Relaxed structures: SnSb2Te4 on MoSi2N4

In the stack, the two sheets are strained by up to about 3% to share a cell.

The stack (Mo7N28Sb6Si14Sn3Te12), relaxed in r2SCAN+rVV10:
70
Lattice="7.5674 0 0 -3.7837 6.5535 0 0 0 35.5588" pbc="T T F"
N 1.622 0.312 6.985
N 6.487 1.249 6.985
N 3.784 2.184 6.985
N 1.081 3.12 6.986
N -1.622 4.057 6.986
N 3.243 4.993 6.985
N 0.541 5.929 6.986
Si 3.244 0.624 7.492
Si 0.541 1.56 7.492
Si 5.405 2.497 7.492
Si 2.702 3.433 7.492
Si 0 4.369 7.493
Si -2.703 5.305 7.492
Si 2.162 6.242 7.492
N 3.243 0.624 9.225
N 0.541 1.56 9.225
N 5.405 2.497 9.225
N 2.703 3.433 9.225
N 0 4.369 9.225
N -2.703 5.305 9.225
N 2.162 6.242 9.225
Mo 0 0 10.479
Mo 4.865 0.936 10.478
Mo 2.162 1.872 10.478
Mo -0.54 2.809 10.479
Mo 4.324 3.745 10.479
Mo 1.621 4.681 10.479
Mo -1.081 5.617 10.479
N 3.243 0.624 11.732
N 0.54 1.56 11.735
N 5.406 2.497 11.733
N 2.702 3.434 11.733
N 0 4.369 11.736
N -2.703 5.305 11.735
N 2.163 6.242 11.735
Si 3.243 0.624 13.461
Si 0.541 1.56 13.466
Si 5.406 2.497 13.464
Si 2.702 3.433 13.464
Si 0 4.369 13.468
Si -2.703 5.305 13.467
Si 2.162 6.242 13.467
N 1.623 0.312 13.97
N 6.486 1.249 13.974
N 3.783 2.184 13.961
N 1.082 3.12 13.972
N -1.622 4.057 13.975
N 3.243 4.993 13.975
N 0.541 5.931 13.971
Te 0.308 0.17 17.511
Te 4.096 2.356 17.516
Te 0.309 4.538 17.512
Sb 5.356 0.17 19.152
Sb 1.57 2.355 19.152
Sb -2.212 4.539 19.152
Te 2.832 0.17 21.133
Te -0.951 2.354 21.132
Te 2.832 4.539 21.133
Sn 0.31 0.169 23.03
Sn 4.094 2.354 23.027
Sn 0.31 4.539 23.028
Te 5.355 0.17 24.924
Te 1.571 2.355 24.924
Te -2.212 4.539 24.924
Sb 2.832 0.17 26.905
Sb -0.951 2.355 26.905
Sb 2.832 4.539 26.905
Te 0.31 0.17 28.542
Te 4.094 2.354 28.543
Te 0.31 4.539 28.543
